Relaxed crystal structures

KGeH3 (R3m), relaxed in r2SCAN+rVV10:
{"group": "R3m", "cell": {"a": 4.843, "c": 13.319}, "sites": [["K", "3a", 0, 0, 0.55], ["Ge", "3a", 0, 0, 0.0605], ["H", "9b", 0.1582, -0.1582, 0.9955]]}

KPbHS2 (R3m), relaxed in r2SCAN+rVV10:
{"group": "R3m", "cell": {"a": 4.41, "c": 21.444}, "sites": [["S", "3a", 0, 0, 0], ["Pb", "3a", 0, 0, 0.3996], ["K", "3a", 0, 0, 0.5789], ["S", "3a", 0, 0, 0.8185], ["H", "3a", 0, 0, 0.882]]}

K2PbH2S3 (Cm), relaxed in r2SCAN+rVV10:
{"group": "Im", "cell": {"a": 13.302, "b": 4.393, "c": 6.433, "beta": 80.79}, "sites": [["Pb", "2a", 0.02, 0, 0.03], ["K", "2a", 0.3313, 0, -0.0126], ["K", "2a", 0.6619, 0, -0.0056], ["S", "2a", 0.1522, 0.5, -0.0013], ["S", "2a", -0.0055, 0, 0.5957], ["S", "2a", 0.8327, 0.5, -0.0144], ["H", "2a", 0.8984, 0, 0.7009], ["H", "2a", 0.7526, 0.5, 0.1435]]}

K2SnH2S3 (Cm), relaxed in r2SCAN+rVV10:
{"group": "Im", "cell": {"a": 13.426, "b": 4.209, "c": 6.51, "beta": 81.68}, "sites": [["Sn", "2a", 0.02, 0, 0.03], ["K", "2a", 0.3341, 0, -0.0364], ["K", "2a", 0.6504, 0, -0.0278], ["S", "2a", 0.1461, 0.5, -0.0234], ["S", "2a", -0.0126, 0, 0.6427], ["S", "2a", 0.8201, 0.5, -0.0256], ["H", "2a", 0.8901, 0, 0.7324], ["H", "2a", 0.7435, 0.5, 0.1337]]}

K2SnH2S3 (P1), relaxed in r2SCAN+rVV10:
{"group": "P1", "cell": {"a": 3.938, "b": 6.398, "c": 8.234, "alpha": 109.93, "beta": 102.06, "gamma": 95.41}, "sites": [["K", "1a", 0, 0, 0], ["K", "1a", 0.3133, 0.3619, 0.6909], ["Sn", "1a", 0.7028, 0.7583, 0.4236], ["H", "1a", 0.6755, 0.4613, 0.0474], ["H", "1a", 0.9503, 0.3296, 0.3167], ["S", "1a", 0.3255, 0.8429, 0.6555], ["S", "1a", 0.6437, 0.3149, 0.3637], ["S", "1a", 0.9947, 0.5128, 0.0215]]}

K2PbH2S3 (P1), relaxed in r2SCAN+rVV10:
{"group": "P1", "cell": {"a": 4.047, "b": 6.302, "c": 8.117, "alpha": 108.67, "beta": 102.51, "gamma": 95.75}, "sites": [["K", "1a", 0, 0, 0], ["K", "1a", 0.3441, 0.374, 0.7096], ["Pb", "1a", 0.6952, 0.7477, 0.4211], ["H", "1a", 0.713, 0.4355, 0.0639], ["H", "1a", 0.9721, 0.265, 0.3451], ["S", "1a", 0.326, 0.8571, 0.6677], ["S", "1a", 0.6623, 0.1959, 0.3656], ["S", "1a", 1.0177, 0.5229, 0.0481]]}

K2PbH2S3 (P1), relaxed in r2SCAN:
{"group": "P1", "cell": {"a": 4.123, "b": 4.531, "c": 12.06, "alpha": 92.33, "beta": 93.19, "gamma": 120.41}, "sites": [["S", "1a", 0, 0, 0], ["Pb", "1a", 0.3811, 0.7231, 0.1179], ["S", "1a", 0.6368, 0.3054, 0.3061], ["H", "1a", 0.0125, 0.4354, 0.3198], ["K", "1a", -0.0218, -0.0285, 0.4806], ["S", "1a", 0.314, 0.6417, 0.6512], ["H", "1a", 0.9377, 0.4829, 0.6271], ["K", "1a", 0.6335, 0.3071, 0.8299]]}

K2PbH2S3 (C2), relaxed in r2SCAN:
{"group": "C2", "cell": {"a": 18.952, "b": 5.154, "c": 4.047, "beta": 95.99}, "sites": [["K", "4c", 0.1586, 0, 0.6398], ["Pb", "2a", 0, 0.5158, 0], ["H", "4c", 0.1984, 0.4936, 0.8738], ["S", "2b", 0, 0.8559, 0.5], ["S", "4c", 0.1668, 0.5031, 0.1566]]}

KPbHS2 (Cm), relaxed in r2SCAN+rVV10:
{"group": "Cm", "cell": {"a": 7.06, "b": 4.37, "c": 8.379, "beta": 110.62}, "sites": [["K", "2a", 0, 0, 0], ["Pb", "2a", 0.4835, 0, 0.5574], ["H", "2a", 0.5619, 0, 0.2444], ["S", "2a", 0.2339, 0, 0.7427], ["S", "2a", 0.7616, 0, 0.2699]]}

K2SnH2S3 (P1), relaxed in r2SCAN:
{"group": "P1", "cell": {"a": 3.926, "b": 4.794, "c": 11.675, "alpha": 97.39, "beta": 90.73, "gamma": 116.2}, "sites": [["S", "1a", 0, 0, 0], ["Sn", "1a", 0.4064, 0.8111, 0.1193], ["S", "1a", 0.6771, 0.2941, 0.3073], ["H", "1a", 1.0391, 0.3636, 0.2847], ["K", "1a", 1.0092, 0.9652, 0.4791], ["S", "1a", 0.3364, 0.6328, 0.6518], ["H", "1a", 0.9632, 0.5304, 0.6222], ["K", "1a", 0.6542, 0.3081, 0.8308]]}

K2PbH2S3 (P1), relaxed in r2SCAN+rVV10:
{"group": "P1", "cell": {"a": 4.04, "b": 6.281, "c": 8.234, "alpha": 110.39, "beta": 102.2, "gamma": 95}, "sites": [["K", "1a", 0, 0, 0], ["K", "1a", 0.358, 0.3503, 0.7098], ["Pb", "1a", 0.713, 0.7126, 0.4225], ["H", "1a", 0.3314, 0.6163, 1.0537], ["H", "1a", 0.9908, 0.2314, 0.3536], ["S", "1a", 0.3322, 0.832, 0.6681], ["S", "1a", 0.6735, 0.1649, 0.3655], ["S", "1a", 0.0139, 0.5233, 0.0485]]}

KSnH3 (Cm), relaxed in r2SCAN+rVV10:
{"group": "Cm", "cell": {"a": 8.5, "b": 5.451, "c": 4.949, "beta": 120.6}, "sites": [["K", "2a", 0, 0, 0], ["Sn", "2a", 0.4881, 0, 0.4952], ["H", "2a", 0.5518, 0, 0.9034], ["H", "4b", 0.1547, 0.2648, 0.5772]]}

KSnH3 (R3m), relaxed in r2SCAN:
{"group": "R3m", "cell": {"a": 7.094, "c": 7.152}, "sites": [["K", "3a", 0, 0, 0.55], ["Sn", "3a", 0, 0, 0.0566], ["H", "9b", 0.1201, -0.1201, 0.9095]]}

KSnH3 (Cm), relaxed in r2SCAN+rVV10:
{"group": "Cm", "cell": {"a": 7.269, "b": 7.521, "c": 4.794, "beta": 130.2}, "sites": [["K", "2a", 0, 0, 0], ["Sn", "2a", 0.4807, 0, 0.9797], ["H", "2a", 0.5333, 0, 0.4021], ["H", "4b", 0.2071, 0.3325, 0.1482]]}
